Relaxed structures from a DFT study of Ru on Al's site at the coherent twin boundary on (111) in Al (Fm-3m)

They can include metastable forms, forms that only their symmetry keeps from distorting, and reference structures, such as a clean host or a free molecule. Many lattices were held, and may come from another functional. Learned potentials proposed many of the starting structures, and made any amorphous part.

A periodic cell with the fault and a point defect at one site (191 Al and 1 Ru atoms), relaxed in r2SCAN:
192
Lattice="8.4618 -4.8854 0 0 9.7708 0 0 0 36.9409" pbc="T T T"
Al 5.641 -3.257 2.276
Al 1.408 -0.811 2.286
Al 4.233 -0.811 2.286
Al 7.052 -0.815 2.283
Al 0.002 1.625 2.286
Al 2.821 1.628 2.304
Al 5.639 1.625 2.286
Al 1.414 4.071 2.286
Al 4.227 4.071 2.286
Al 7.051 4.071 2.283
Al 0 6.514 2.276
Al 2.821 6.515 2.283
Al 2.821 -1.62 4.588
Al 5.645 -1.632 4.59
Al 1.414 0.816 4.629
Al 4.227 0.816 4.629
Al 7.056 0.813 4.59
Al 0.007 3.253 4.588
Al 2.821 3.252 4.629
Al 5.634 3.253 4.588
Al 8.458 3.253 4.59
Al 1.409 5.705 4.59
Al 4.232 5.705 4.59
Al 7.047 5.698 4.59
Al 7.087 -2.463 6.901
Al 4.23 -2.402 6.901
Al 5.682 -0.024 6.874
Al 7.016 2.423 6.901
Al 0.035 4.865 6.901
Al 2.821 4.933 6.874
Al 5.606 4.865 6.901
Al 8.421 4.862 6.874
Al 1.411 7.369 6.901
Al 2.821 0.041 6.956
Al 1.446 2.422 6.956
Al 4.196 2.422 6.956
Al 5.641 -3.257 9.192
Al 7.06 -0.819 9.192
Al 1.423 -0.742 9.192
Al 4.218 -0.742 9.192
Al 0.069 1.603 9.192
Ru 2.821 1.628 9.192
Al 5.572 1.603 9.192
Al 1.467 4.024 9.192
Al 4.174 4.024 9.192
Al 7.043 4.066 9.192
Al 0 6.514 9.192
Al 2.821 6.524 9.192
Al 2.821 0.041 11.428
Al 1.446 2.422 11.428
Al 4.196 2.422 11.428
Al 7.087 -2.463 11.482
Al 4.23 -2.402 11.482
Al 5.682 -0.024 11.509
Al 7.016 2.423 11.482
Al 0.035 4.865 11.482
Al 2.821 4.933 11.509
Al 5.606 4.865 11.482
Al 8.421 4.862 11.509
Al 1.411 7.369 11.482
Al 2.821 -1.62 13.795
Al 5.645 -1.632 13.794
Al 1.414 0.816 13.755
Al 4.227 0.816 13.755
Al 7.056 0.813 13.794
Al 0.007 3.253 13.795
Al 2.821 3.252 13.755
Al 5.634 3.253 13.795
Al 8.458 3.253 13.794
Al 1.409 5.705 13.794
Al 4.232 5.705 13.794
Al 7.047 5.698 13.794
Al 5.641 -3.257 16.107
Al 1.408 -0.811 16.098
Al 4.233 -0.811 16.098
Al 7.052 -0.815 16.101
Al 0.002 1.625 16.098
Al 2.821 1.628 16.079
Al 5.639 1.625 16.098
Al 1.414 4.071 16.098
Al 4.227 4.071 16.098
Al 7.051 4.071 16.101
Al 0 6.514 16.107
Al 2.821 6.515 16.101
Al 4.231 -2.443 18.408
Al 7.052 -2.442 18.408
Al 2.821 0 18.408
Al 5.643 -0.001 18.41
Al 1.41 2.443 18.408
Al 4.231 2.443 18.408
Al 7.051 2.443 18.408
Al 0 4.885 18.408
Al 2.821 4.887 18.41
Al 5.641 4.885 18.408
Al 8.46 4.885 18.41
Al 1.411 7.328 18.408
Al 7.052 -4.071 20.715
Al 2.821 -1.627 20.716
Al 5.641 -1.628 20.715
Al 1.41 0.814 20.716
Al 4.232 0.814 20.716
Al 7.051 0.814 20.715
Al 0.001 3.256 20.716
Al 2.821 3.258 20.716
Al 5.64 3.256 20.716
Al 1.41 5.699 20.715
Al 4.231 5.699 20.715
Al 0 8.143 20.715
Al 5.641 -3.257 23.028
Al 1.41 -0.815 23.028
Al 4.231 -0.815 23.028
Al 7.051 -0.814 23.028
Al 0 1.629 23.028
Al 2.821 1.628 23.028
Al 5.642 1.629 23.028
Al 1.41 4.071 23.028
Al 4.231 4.071 23.028
Al 7.052 4.071 23.028
Al 0 6.514 23.028
Al 2.821 6.514 23.028
Al 4.231 -2.443 25.334
Al 7.051 -2.443 25.334
Al 0 0 25.336
Al 2.821 -0.001 25.337
Al 5.641 0 25.336
Al 1.409 2.443 25.337
Al 4.232 2.443 25.337
Al 7.051 2.443 25.334
Al 0 4.885 25.334
Al 2.821 4.885 25.336
Al 5.641 4.885 25.334
Al 1.41 7.328 25.334
Al 7.051 -4.071 27.662
Al 5.641 -1.629 27.662
Al 8.459 -1.627 27.662
Al 1.409 0.814 27.662
Al 4.232 0.814 27.662
Al 7.052 0.814 27.662
Al 2.821 3.258 27.662
Al 5.644 3.259 27.662
Al 1.41 5.7 27.662
Al 4.231 5.7 27.662
Al 0 8.142 27.662
Al 2.821 8.139 27.662
Al 4.231 -2.443 29.99
Al 7.051 -2.443 29.99
Al 0 0 29.989
Al 2.821 -0.001 29.988
Al 5.641 0 29.989
Al 1.409 2.443 29.988
Al 4.232 2.443 29.988
Al 7.051 2.443 29.99
Al 0 4.885 29.99
Al 2.821 4.885 29.989
Al 5.641 4.885 29.99
Al 1.41 7.328 29.99
Al 5.641 -3.257 32.297
Al 1.41 -0.815 32.296
Al 4.231 -0.815 32.296
Al 7.051 -0.814 32.296
Al 0 1.629 32.296
Al 2.821 1.628 32.296
Al 5.642 1.629 32.296
Al 1.41 4.071 32.296
Al 4.231 4.071 32.296
Al 7.052 4.071 32.296
Al 0 6.514 32.297
Al 2.821 6.514 32.296
Al 7.052 -4.071 34.609
Al 2.821 -1.627 34.608
Al 5.641 -1.628 34.609
Al 1.41 0.814 34.608
Al 4.232 0.814 34.608
Al 7.051 0.814 34.609
Al 0.001 3.256 34.608
Al 2.821 3.258 34.608
Al 5.64 3.256 34.608
Al 1.41 5.699 34.609
Al 4.231 5.699 34.609
Al 0 8.143 34.609
Al 4.231 -2.443 36.916
Al 7.052 -2.442 36.916
Al 2.821 0 36.916
Al 5.643 -0.001 36.915
Al 1.41 2.443 36.916
Al 4.231 2.443 36.916
Al 7.051 2.443 36.916
Al 0 4.885 36.916
Al 2.821 4.887 36.915
Al 5.641 4.885 36.916
Al 8.46 4.885 36.915
Al 1.411 7.328 36.916

A periodic cell with the fault and a point defect at one site (191 Al and 1 Ru atoms), relaxed in r2SCAN:
192
Lattice="8.4618 -4.8854 0 0 9.7708 0 0 0 36.9409" pbc="T T T"
Al 0 0 -0.002
Al 5.651 -3.263 2.282
Al 1.407 -0.812 2.32
Al 4.236 -0.818 2.282
Al 7.052 -0.808 2.282
Al 0 1.624 2.32
Al 2.811 1.623 2.282
Al 5.635 1.626 2.282
Al 1.41 4.078 2.282
Al 4.226 4.067 2.282
Al 7.055 4.073 2.32
Al 0 6.525 2.282
Al 2.827 6.511 2.282
Al 7.09 -4.094 4.639
Al 2.855 -1.648 4.579
Al 5.673 -1.649 4.597
Al 1.371 0.792 4.639
Al 4.197 0.797 4.597
Al 7.053 0.852 4.597
Al 2.789 3.236 4.597
Al 5.607 3.237 4.579
Al 0 3.297 4.579
Al 1.408 5.737 4.597
Al 4.265 5.682 4.597
Al 0 8.187 4.639
Al 7.091 -2.507 6.873
Al 4.234 -2.445 6.869
Ru 0 0 6.861
Al 2.745 -0.002 6.873
Al 5.641 0 6.873
Al 1.371 2.378 6.873
Al 4.227 2.441 6.869
Al 7.088 2.509 6.873
Al 0 4.889 6.869
Al 2.821 4.885 6.873
Al 5.717 4.884 6.873
Al 1.374 7.395 6.873
Al 1.374 -0.793 9.132
Al 0 1.586 9.132
Al 7.088 4.092 9.132
Al 5.603 -3.235 9.185
Al 4.203 -0.797 9.16
Al 7.05 -0.847 9.16
Al 5.67 1.644 9.16
Al 2.859 1.65 9.185
Al 1.411 4.038 9.16
Al 4.259 4.089 9.16
Al 0 6.47 9.185
Al 2.792 6.529 9.16
Al 4.223 -2.438 11.485
Al 7.052 -2.448 11.487
Al 0 0 11.461
Al 2.816 0.002 11.487
Al 5.641 0 11.478
Al 1.409 2.438 11.487
Al 4.238 2.447 11.485
Al 7.055 2.446 11.487
Al 0 4.877 11.485
Al 2.821 4.885 11.478
Al 5.646 4.887 11.487
Al 1.406 7.331 11.487
Al 7.051 -4.071 13.789
Al 2.821 -1.629 13.796
Al 5.642 -1.628 13.79
Al 1.411 0.814 13.789
Al 4.231 0.813 13.79
Al 7.05 0.815 13.79
Al 0 3.258 13.796
Al 2.82 3.258 13.79
Al 5.64 3.256 13.796
Al 1.411 5.7 13.79
Al 4.231 5.698 13.79
Al 0 8.142 13.789
Al 5.644 -3.259 16.103
Al 1.411 -0.815 16.103
Al 4.231 -0.816 16.104
Al 7.053 -0.814 16.104
Al 0 1.629 16.103
Al 2.818 1.627 16.103
Al 5.64 1.629 16.104
Al 1.409 4.072 16.104
Al 4.231 4.07 16.104
Al 7.051 4.071 16.103
Al 0 6.517 16.103
Al 2.822 6.515 16.104
Al 4.231 -2.443 18.413
Al 7.051 -2.44 18.409
Al 0 0 18.412
Al 2.823 -0.001 18.409
Al 5.641 0 18.414
Al 1.411 2.445 18.409
Al 4.23 2.442 18.413
Al 7.05 2.441 18.409
Al 0 4.886 18.413
Al 2.821 4.885 18.414
Al 5.639 4.885 18.409
Al 1.412 7.326 18.409
Al 7.051 -4.071 20.719
Al 2.819 -1.628 20.719
Al 5.641 -1.629 20.72
Al 1.411 0.815 20.719
Al 4.23 0.814 20.72
Al 7.052 0.815 20.72
Al 0 3.255 20.719
Al 2.82 3.256 20.72
Al 5.643 3.258 20.719
Al 1.41 5.7 20.72
Al 4.232 5.7 20.72
Al 0 8.141 20.719
Al 5.641 -3.257 23.034
Al 1.41 -0.814 23.033
Al 4.23 -0.814 23.032
Al 7.052 -0.815 23.032
Al 0 1.628 23.033
Al 2.821 1.628 23.034
Al 5.641 1.629 23.032
Al 1.41 4.071 23.032
Al 4.232 4.071 23.032
Al 7.052 4.071 23.033
Al 0 6.514 23.034
Al 2.82 6.515 23.032
Al 4.23 -2.442 25.34
Al 7.051 -2.442 25.34
Al 0 0 25.339
Al 2.821 0 25.34
Al 5.641 0 25.339
Al 1.411 2.443 25.34
Al 4.231 2.443 25.34
Al 7.052 2.442 25.34
Al 0 4.885 25.34
Al 2.821 4.885 25.339
Al 5.641 4.886 25.34
Al 1.41 7.327 25.34
Al 7.05 -4.07 27.665
Al 2.821 -1.629 27.667
Al 5.641 -1.628 27.668
Al 1.412 0.815 27.665
Al 4.231 0.814 27.668
Al 7.051 0.814 27.668
Al 0 3.258 27.667
Al 2.821 3.257 27.668
Al 5.64 3.256 27.667
Al 1.41 5.7 27.668
Al 4.231 5.7 27.668
Al 0 8.141 27.665
Al 4.231 -2.443 29.996
Al 7.051 -2.443 29.995
Al 0 0 29.995
Al 2.821 0 29.995
Al 5.641 0 29.997
Al 1.411 2.443 29.995
Al 4.231 2.443 29.996
Al 7.052 2.442 29.995
Al 0 4.885 29.996
Al 2.821 4.885 29.997
Al 5.641 4.886 29.995
Al 1.41 7.328 29.995
Al 5.641 -3.257 32.302
Al 1.411 -0.815 32.301
Al 4.23 -0.814 32.302
Al 7.051 -0.815 32.302
Al 0 1.629 32.301
Al 2.82 1.628 32.302
Al 5.642 1.629 32.302
Al 1.41 4.071 32.302
Al 4.231 4.071 32.302
Al 7.051 4.071 32.301
Al 0 6.514 32.302
Al 2.82 6.514 32.302
Al 7.052 -4.071 34.612
Al 2.821 -1.629 34.612
Al 5.641 -1.629 34.613
Al 1.41 0.814 34.612
Al 4.231 0.815 34.613
Al 7.052 0.814 34.613
Al 0 3.258 34.612
Al 2.821 3.257 34.613
Al 5.64 3.256 34.612
Al 1.41 5.7 34.613
Al 4.231 5.7 34.613
Al 0 8.143 34.612
Al 4.232 -2.443 36.917
Al 7.054 -2.442 36.921
Al 2.82 -0.003 36.921
Al 5.641 0 36.911
Al 1.407 2.443 36.921
Al 4.23 2.442 36.917
Al 7.049 2.445 36.921
Al 0 4.886 36.917
Al 2.821 4.885 36.911
Al 5.642 4.883 36.921
Al 1.412 7.33 36.921

A periodic cell with the fault and a point defect at one site (191 Al and 1 Ru atoms), relaxed in r2SCAN:
192
Lattice="8.4618 -4.8854 0 0 9.7708 0 0 0 36.9409" pbc="T T T"
Al 0.001 0.001 0.013
Al 2.819 0.001 0.013
Al 1.41 2.441 0.013
Al 5.675 -3.276 2.286
Al 1.41 -0.771 2.33
Al 4.27 -0.837 2.267
Al 7.085 -0.834 2.286
Al 0.037 1.607 2.33
Al 2.783 1.607 2.33
Al 5.607 1.61 2.286
Al 7.012 4.049 2.267
Al 1.41 4.116 2.267
Al 4.198 4.051 2.286
Al 0.001 6.553 2.286
Al 2.82 6.553 2.286
Ru 1.41 0.814 4.548
Al 7.126 -4.071 4.568
Al 2.783 -1.564 4.568
Al 5.64 -1.628 4.571
Al 4.156 0.815 4.568
Al 7.051 0.814 4.57
Al 0.037 3.192 4.568
Al 2.784 3.192 4.568
Al 5.643 3.258 4.571
Al 1.41 5.698 4.571
Al 4.231 5.7 4.57
Al 0.038 8.207 4.568
Al 4.197 -2.422 6.848
Al 0.04 0.023 6.796
Al 2.781 0.023 6.796
Al 5.606 0.019 6.848
Al 1.41 2.397 6.796
Al 7.085 2.464 6.848
Al 0.001 4.846 6.848
Al 2.819 4.846 6.848
Al 5.676 4.904 6.848
Al 7.016 -2.422 6.866
Al 4.267 2.463 6.866
Al 1.41 7.287 6.866
Al 1.41 -0.811 9.135
Al 0.003 1.627 9.135
Al 2.818 1.627 9.135
Al 4.223 -0.81 9.174
Al 7.05 -0.81 9.175
Al 5.645 1.628 9.175
Al 8.459 1.625 9.175
Al 1.41 4.062 9.174
Al 4.232 4.075 9.175
Al 7.059 4.076 9.174
Al 2.823 6.511 9.175
Al 5.637 6.513 9.175
Al 4.23 -2.441 11.496
Al 7.054 -2.444 11.499
Al 0.003 0.002 11.486
Al 2.817 0.002 11.486
Al 5.64 0 11.496
Al 1.41 2.439 11.486
Al 4.228 2.441 11.499
Al 7.052 2.444 11.496
Al 0.001 4.884 11.496
Al 2.819 4.884 11.496
Al 5.643 4.885 11.496
Al 1.41 7.331 11.499
Al 2.823 -1.628 13.796
Al 5.643 -1.629 13.798
Al 1.41 0.814 13.801
Al 4.231 0.812 13.796
Al 7.051 0.814 13.801
Al 0.002 3.259 13.796
Al 2.819 3.259 13.796
Al 5.639 3.256 13.798
Al 8.459 3.258 13.796
Al 1.41 5.702 13.798
Al 4.231 5.7 13.801
Al 7.051 5.697 13.796
Al 5.641 -3.257 16.11
Al 1.41 -0.815 16.109
Al 4.232 -0.815 16.11
Al 7.052 -0.814 16.11
Al 0 1.629 16.109
Al 2.821 1.629 16.109
Al 5.641 1.628 16.11
Al 1.41 4.072 16.11
Al 4.231 4.071 16.11
Al 7.051 4.071 16.11
Al 0 6.514 16.11
Al 2.821 6.514 16.11
Al 4.231 -2.442 18.418
Al 7.052 -2.443 18.418
Al 0 0 18.416
Al 2.821 0 18.416
Al 5.641 0 18.418
Al 1.41 2.443 18.416
Al 4.23 2.442 18.418
Al 7.051 2.443 18.418
Al 0.001 4.885 18.418
Al 2.82 4.885 18.418
Al 5.642 4.885 18.418
Al 1.41 7.329 18.418
Al 7.052 -4.07 20.727
Al 2.82 -1.628 20.727
Al 5.641 -1.628 20.726
Al 1.41 0.814 20.726
Al 4.23 0.815 20.727
Al 7.051 0.814 20.726
Al 0 3.256 20.727
Al 2.821 3.256 20.727
Al 5.642 3.257 20.726
Al 1.41 5.699 20.726
Al 4.231 5.7 20.726
Al 0.001 8.142 20.727
Al 5.642 -3.257 23.037
Al 1.41 -0.814 23.038
Al 4.232 -0.815 23.037
Al 7.052 -0.815 23.037
Al 0.001 1.628 23.038
Al 2.82 1.628 23.038
Al 5.641 1.629 23.037
Al 1.41 4.072 23.037
Al 4.231 4.071 23.037
Al 7.051 4.071 23.037
Al 0 6.514 23.037
Al 2.82 6.514 23.037
Al 4.231 -2.443 25.344
Al 7.052 -2.443 25.344
Al -0.001 0 25.343
Al 2.821 0 25.343
Al 5.641 0 25.344
Al 1.41 2.443 25.343
Al 4.231 2.443 25.344
Al 7.051 2.443 25.344
Al 0 4.886 25.344
Al 2.82 4.886 25.344
Al 5.641 4.885 25.344
Al 1.41 7.329 25.344
Al 7.051 -4.072 27.671
Al 2.821 -1.629 27.671
Al 5.642 -1.629 27.67
Al 1.41 0.814 27.671
Al 4.232 0.814 27.671
Al 7.051 0.814 27.671
Al 0 3.258 27.671
Al 2.821 3.258 27.671
Al 5.641 3.257 27.67
Al 1.41 5.7 27.67
Al 4.231 5.7 27.671
Al -0.001 8.142 27.671
Al 4.23 -2.443 29.998
Al 7.052 -2.443 29.997
Al -0.001 0 29.997
Al 2.821 0 29.997
Al 5.641 0.001 29.998
Al 1.41 2.443 29.997
Al 4.231 2.443 29.997
Al 7.052 2.443 29.998
Al 0 4.885 29.998
Al 2.821 4.885 29.998
Al 5.642 4.886 29.998
Al 1.41 7.328 29.997
Al 5.641 -3.257 32.302
Al 1.41 -0.814 32.304
Al 4.233 -0.815 32.302
Al 7.051 -0.814 32.302
Al 0 1.628 32.304
Al 2.82 1.628 32.304
Al 5.641 1.629 32.302
Al 1.41 4.073 32.302
Al 4.231 4.071 32.302
Al 7.05 4.07 32.302
Al 0 6.514 32.302
Al 2.821 6.514 32.302
Al 2.823 -1.626 34.616
Al 5.641 -1.629 34.613
Al 1.41 0.814 34.636
Al 4.23 0.811 34.616
Al 7.051 0.814 34.605
Al 0.003 3.257 34.616
Al 2.817 3.257 34.616
Al 5.641 3.257 34.613
Al 8.46 3.26 34.616
Al 1.41 5.7 34.613
Al 4.231 5.7 34.605
Al 7.053 5.696 34.616
Al 4.237 -2.447 36.915
Al 7.059 -2.447 36.913
Al 5.648 -0.004 36.915
Al 4.223 2.438 36.913
Al 7.045 2.439 36.915
Al 0 4.893 36.915
Al 2.821 4.893 36.915
Al 5.634 4.882 36.915
Al 1.41 7.337 36.913

A periodic cell with the fault and a point defect at one site (191 Al and 1 Ru atoms), relaxed in r2SCAN:
192
Lattice="8.4618 -4.8854 0 0 9.7708 0 0 0 36.9409" pbc="T T T"
Al 2.821 0.044 0.028
Al 1.448 2.421 0.028
Al 4.193 2.421 0.028
Al 5.641 -3.257 2.261
Al 1.447 -0.75 2.262
Al 4.194 -0.75 2.262
Al 7.052 -0.815 2.262
Al 0.074 1.628 2.262
Ru 2.821 1.628 2.264
Al 5.568 1.628 2.262
Al 1.447 4.008 2.262
Al 4.194 4.008 2.262
Al 7.051 4.071 2.262
Al 0 6.514 2.261
Al 2.821 6.515 2.262
Al 7.085 -4.052 4.545
Al 5.608 -1.609 4.545
Al 1.448 0.836 4.497
Al 4.193 0.836 4.497
Al 7.018 0.833 4.545
Al 2.821 3.214 4.497
Al 1.411 5.661 4.545
Al 4.231 5.661 4.545
Al 0.033 8.162 4.545
Al 8.424 -1.607 4.561
Al 5.679 3.279 4.561
Al 2.821 8.099 4.561
Al 2.821 0.002 6.811
Al 1.412 2.442 6.811
Al 4.229 2.442 6.811
Al 7.047 -2.439 6.854
Al 0.01 0.006 6.853
Al 5.631 0.006 6.853
Al 8.456 0.003 6.854
Al 7.056 2.446 6.854
Al 2.821 4.874 6.853
Al 5.647 4.888 6.854
Al 1.411 7.322 6.854
Al 4.23 7.322 6.854
Al 5.641 -3.257 9.182
Al 1.411 -0.814 9.172
Al 4.23 -0.814 9.172
Al 7.052 -0.815 9.176
Al 0.001 1.629 9.172
Al 2.821 1.628 9.155
Al 5.64 1.629 9.172
Al 1.41 4.07 9.172
Al 4.231 4.07 9.172
Al 7.051 4.071 9.176
Al 0 6.514 9.182
Al 2.821 6.515 9.176
Al 4.23 -2.442 11.499
Al 7.052 -2.442 11.499
Al 0 0 11.498
Al 2.821 0 11.499
Al 5.642 0 11.498
Al 1.411 2.443 11.499
Al 4.231 2.443 11.499
Al 7.051 2.443 11.499
Al 0 4.885 11.499
Al 2.821 4.886 11.498
Al 5.641 4.885 11.499
Al 1.411 7.329 11.499
Al 7.052 -4.072 13.803
Al 2.821 -1.627 13.803
Al 5.641 -1.628 13.803
Al 1.409 0.814 13.801
Al 4.232 0.814 13.801
Al 7.051 0.814 13.803
Al 0.001 3.256 13.803
Al 2.821 3.258 13.801
Al 5.64 3.256 13.803
Al 1.411 5.699 13.803
Al 4.23 5.699 13.803
Al 0 8.143 13.803
Al 5.641 -3.257 16.114
Al 1.411 -0.815 16.114
Al 4.23 -0.815 16.114
Al 7.052 -0.814 16.114
Al 0 1.629 16.114
Al 2.821 1.628 16.113
Al 5.641 1.629 16.114
Al 1.41 4.071 16.114
Al 4.232 4.071 16.114
Al 7.051 4.071 16.114
Al 0 6.514 16.114
Al 2.821 6.514 16.114
Al 4.231 -2.442 18.421
Al 7.052 -2.443 18.421
Al 0 0 18.422
Al 2.821 0 18.423
Al 5.641 0 18.422
Al 1.41 2.443 18.423
Al 4.231 2.443 18.423
Al 7.051 2.443 18.421
Al 0.001 4.885 18.421
Al 2.821 4.885 18.422
Al 5.641 4.885 18.421
Al 1.411 7.329 18.421
Al 7.052 -4.071 20.729
Al 5.641 -1.628 20.729
Al 8.461 -1.628 20.73
Al 1.411 0.815 20.729
Al 4.23 0.815 20.729
Al 7.051 0.814 20.729
Al 2.821 3.256 20.729
Al 5.642 3.258 20.73
Al 1.41 5.699 20.729
Al 4.231 5.699 20.729
Al 0 8.143 20.729
Al 2.821 8.141 20.73
Al 5.641 -3.257 23.041
Al 1.41 -0.814 23.04
Al 4.231 -0.814 23.04
Al 7.051 -0.814 23.041
Al 0 1.628 23.04
Al 2.821 1.628 23.039
Al 5.641 1.628 23.04
Al 1.41 4.071 23.04
Al 4.231 4.071 23.04
Al 7.052 4.071 23.041
Al 0 6.514 23.041
Al 2.821 6.513 23.041
Al 4.231 -2.443 25.347
Al 7.052 -2.443 25.347
Al 0.001 0 25.348
Al 2.821 0 25.347
Al 5.641 0 25.348
Al 1.41 2.443 25.347
Al 4.231 2.443 25.347
Al 7.051 2.443 25.347
Al 0 4.885 25.347
Al 2.821 4.885 25.348
Al 5.641 4.885 25.347
Al 1.411 7.328 25.347
Al 7.052 -4.071 27.674
Al 2.821 -1.628 27.674
Al 5.641 -1.628 27.674
Al 1.41 0.814 27.673
Al 4.231 0.814 27.673
Al 7.051 0.814 27.674
Al 0.001 3.257 27.674
Al 2.821 3.257 27.673
Al 5.641 3.257 27.674
Al 1.41 5.699 27.674
Al 4.231 5.699 27.674
Al 0 8.143 27.674
Al 4.231 -2.442 30
Al 7.052 -2.443 30
Al 2.821 0 30.001
Al 5.642 -0.001 29.999
Al 1.41 2.443 30.001
Al 4.231 2.443 30.001
Al 7.051 2.443 30
Al 0 4.885 30
Al 2.821 4.887 29.999
Al 5.641 4.885 30
Al 8.461 4.885 29.999
Al 1.41 7.328 30
Al 5.641 -3.257 32.298
Al 1.409 -0.813 32.308
Al 4.232 -0.813 32.308
Al 7.051 -0.814 32.304
Al 0.001 1.626 32.308
Al 2.821 1.628 32.327
Al 5.641 1.626 32.308
Al 1.412 4.072 32.308
Al 4.229 4.072 32.308
Al 7.052 4.071 32.304
Al 0 6.514 32.298
Al 2.821 6.514 32.304
Al 2.821 -1.619 34.612
Al 5.647 -1.632 34.611
Al 7.057 0.811 34.611
Al 0.008 3.252 34.612
Al 5.633 3.252 34.612
Al 8.456 3.253 34.611
Al 1.41 5.706 34.611
Al 4.231 5.706 34.611
Al 7.045 5.696 34.611
Al 1.413 0.816 34.653
Al 4.229 0.816 34.653
Al 2.821 3.254 34.653
Al 7.085 -2.461 36.923
Al 4.23 -2.404 36.923
Al 5.679 -0.022 36.904
Al 7.018 2.424 36.923
Al 0.033 4.865 36.923
Al 2.821 4.929 36.904
Al 5.608 4.865 36.923
Al 8.424 4.864 36.904
Al 1.411 7.367 36.923

A periodic cell with the fault and a point defect at one site (191 Al and 1 Ru atoms), relaxed in r2SCAN:
192
Lattice="8.4618 -4.8854 0 0 9.7708 0 0 0 36.9409" pbc="T T T"
Al 7.053 -0.853 2.236
Al 1.374 -0.793 2.19
Al 4.196 -0.796 2.236
Al 0 1.587 2.19
Al 5.674 1.649 2.236
Al 1.409 4.032 2.236
Al 4.265 4.089 2.236
Al 7.088 4.092 2.19
Al 2.788 6.535 2.236
Al 5.603 -3.235 2.255
Al 2.858 1.65 2.255
Al 0 6.47 2.255
Al 7.053 -4.072 4.511
Al 1.409 0.814 4.511
Al 0 8.144 4.511
Al 2.814 -1.624 4.552
Al 5.636 -1.625 4.552
Al 4.236 0.817 4.552
Al 7.051 0.809 4.552
Al 0 3.249 4.552
Al 2.825 3.26 4.552
Al 5.648 3.261 4.552
Al 1.411 5.694 4.552
Al 4.226 5.702 4.552
Al 7.05 -2.446 6.85
Al 0 0 6.831
Al 2.818 0.003 6.85
Al 1.412 2.44 6.85
Al 7.055 2.443 6.85
Al 5.643 4.888 6.85
Al 1.407 7.329 6.85
Al 4.23 -2.442 6.853
Al 5.641 0 6.859
Al 4.232 2.443 6.853
Al 0 4.885 6.853
Al 2.821 4.885 6.859
Al 5.642 -3.257 9.177
Al 1.41 -0.814 9.176
Al 4.23 -0.815 9.177
Al 7.052 -0.815 9.177
Al 0 1.628 9.176
Al 2.82 1.628 9.177
Al 5.641 1.629 9.177
Al 1.41 4.071 9.177
Al 4.232 4.071 9.177
Al 7.051 4.071 9.176
Al 0 6.515 9.177
Al 2.821 6.515 9.177
Al 4.231 -2.443 11.503
Al 7.051 -2.441 11.5
Al 0 0 11.504
Al 2.822 0 11.5
Al 5.641 0 11.504
Al 1.411 2.444 11.5
Al 4.231 2.443 11.503
Al 7.051 2.442 11.5
Al 0 4.885 11.503
Al 2.821 4.885 11.504
Al 5.64 4.885 11.5
Al 1.411 7.327 11.5
Al 7.05 -4.07 13.807
Al 2.819 -1.628 13.808
Al 5.641 -1.629 13.807
Al 1.412 0.815 13.807
Al 4.23 0.815 13.807
Al 7.052 0.815 13.807
Al 0 3.255 13.808
Al 2.821 3.256 13.807
Al 5.643 3.258 13.808
Al 1.41 5.7 13.807
Al 4.232 5.7 13.807
Al 0 8.141 13.807
Al 5.641 -3.257 16.12
Al 1.41 -0.814 16.119
Al 4.23 -0.814 16.118
Al 7.052 -0.815 16.118
Al 0 1.628 16.119
Al 2.821 1.629 16.12
Al 5.641 1.629 16.118
Al 1.41 4.071 16.118
Al 4.231 4.071 16.118
Al 7.052 4.072 16.119
Al 0 6.513 16.12
Al 2.82 6.514 16.118
Al 4.231 -2.443 18.427
Al 7.052 -2.443 18.427
Al 0 0 18.427
Al 2.82 0 18.427
Al 5.641 0 18.427
Al 1.41 2.442 18.427
Al 4.231 2.443 18.427
Al 7.052 2.443 18.427
Al 0 4.885 18.427
Al 2.821 4.885 18.427
Al 5.642 4.885 18.427
Al 1.41 7.329 18.427
Al 7.052 -4.072 20.734
Al 2.821 -1.629 20.734
Al 5.641 -1.629 20.735
Al 1.41 0.814 20.734
Al 4.23 0.814 20.735
Al 7.052 0.815 20.735
Al 0 3.257 20.734
Al 2.82 3.256 20.735
Al 5.641 3.257 20.734
Al 1.41 5.7 20.735
Al 4.231 5.7 20.735
Al 0 8.143 20.734
Al 5.643 -3.258 23.046
Al 1.412 -0.815 23.046
Al 4.23 -0.815 23.047
Al 7.052 -0.815 23.047
Al 0 1.63 23.046
Al 2.819 1.628 23.046
Al 5.641 1.629 23.047
Al 1.41 4.071 23.047
Al 4.232 4.071 23.047
Al 7.05 4.07 23.046
Al 0 6.516 23.046
Al 2.821 6.515 23.047
Al 0 0 25.35
Al 4.231 -2.443 25.351
Al 7.051 -2.442 25.354
Al 2.822 0 25.354
Al 5.641 0 25.35
Al 1.411 2.444 25.354
Al 4.231 2.443 25.351
Al 7.051 2.441 25.354
Al 0 4.886 25.351
Al 2.821 4.885 25.35
Al 5.64 4.886 25.354
Al 1.411 7.327 25.354
Al 7.051 -4.071 27.678
Al 2.82 -1.628 27.677
Al 5.641 -1.629 27.677
Al 1.41 0.814 27.678
Al 4.23 0.815 27.677
Al 7.052 0.815 27.677
Al 0 3.256 27.677
Al 2.821 3.256 27.677
Al 5.642 3.257 27.677
Al 1.41 5.7 27.677
Al 4.232 5.7 27.677
Al 0 8.142 27.678
Al 4.232 -2.443 30.001
Al 7.055 -2.443 30.004
Al 0 0 30.023
Al 2.818 -0.003 30.004
Al 5.641 0 29.995
Al 1.407 2.442 30.004
Al 4.23 2.442 30.001
Al 7.05 2.446 30.004
Al 0 4.886 30.001
Al 2.821 4.885 29.995
Al 5.643 4.883 30.004
Al 1.412 7.331 30.004
Al 5.648 -3.261 32.301
Al 1.409 -0.814 32.343
Al 4.236 -0.817 32.302
Al 7.051 -0.809 32.302
Al 0 1.627 32.343
Al 2.814 1.624 32.301
Al 5.636 1.625 32.302
Al 1.411 4.077 32.302
Al 4.226 4.069 32.302
Al 7.053 4.072 32.343
Al 0 6.522 32.301
Al 2.825 6.511 32.302
Al 2.858 -1.65 34.599
Al 5.674 -1.649 34.618
Al 4.196 0.796 34.618
Al 7.053 0.853 34.618
Al 2.788 3.236 34.618
Al 5.603 3.235 34.599
Al 0 3.301 34.599
Al 1.409 5.738 34.618
Al 4.265 5.682 34.618
Al 7.088 -4.092 34.664
Al 1.374 0.793 34.664
Al 0 8.184 34.664
Al 7.087 -2.505 36.897
Al 4.231 -2.443 36.897
Ru 0 0 36.897
Al 2.749 0 36.897
Al 5.641 0 36.897
Al 1.374 2.38 36.897
Al 4.231 2.443 36.897
Al 7.087 2.505 36.897
Al 0 4.885 36.897
Al 2.821 4.885 36.897
Al 5.713 4.885 36.897
Al 1.374 7.39 36.897
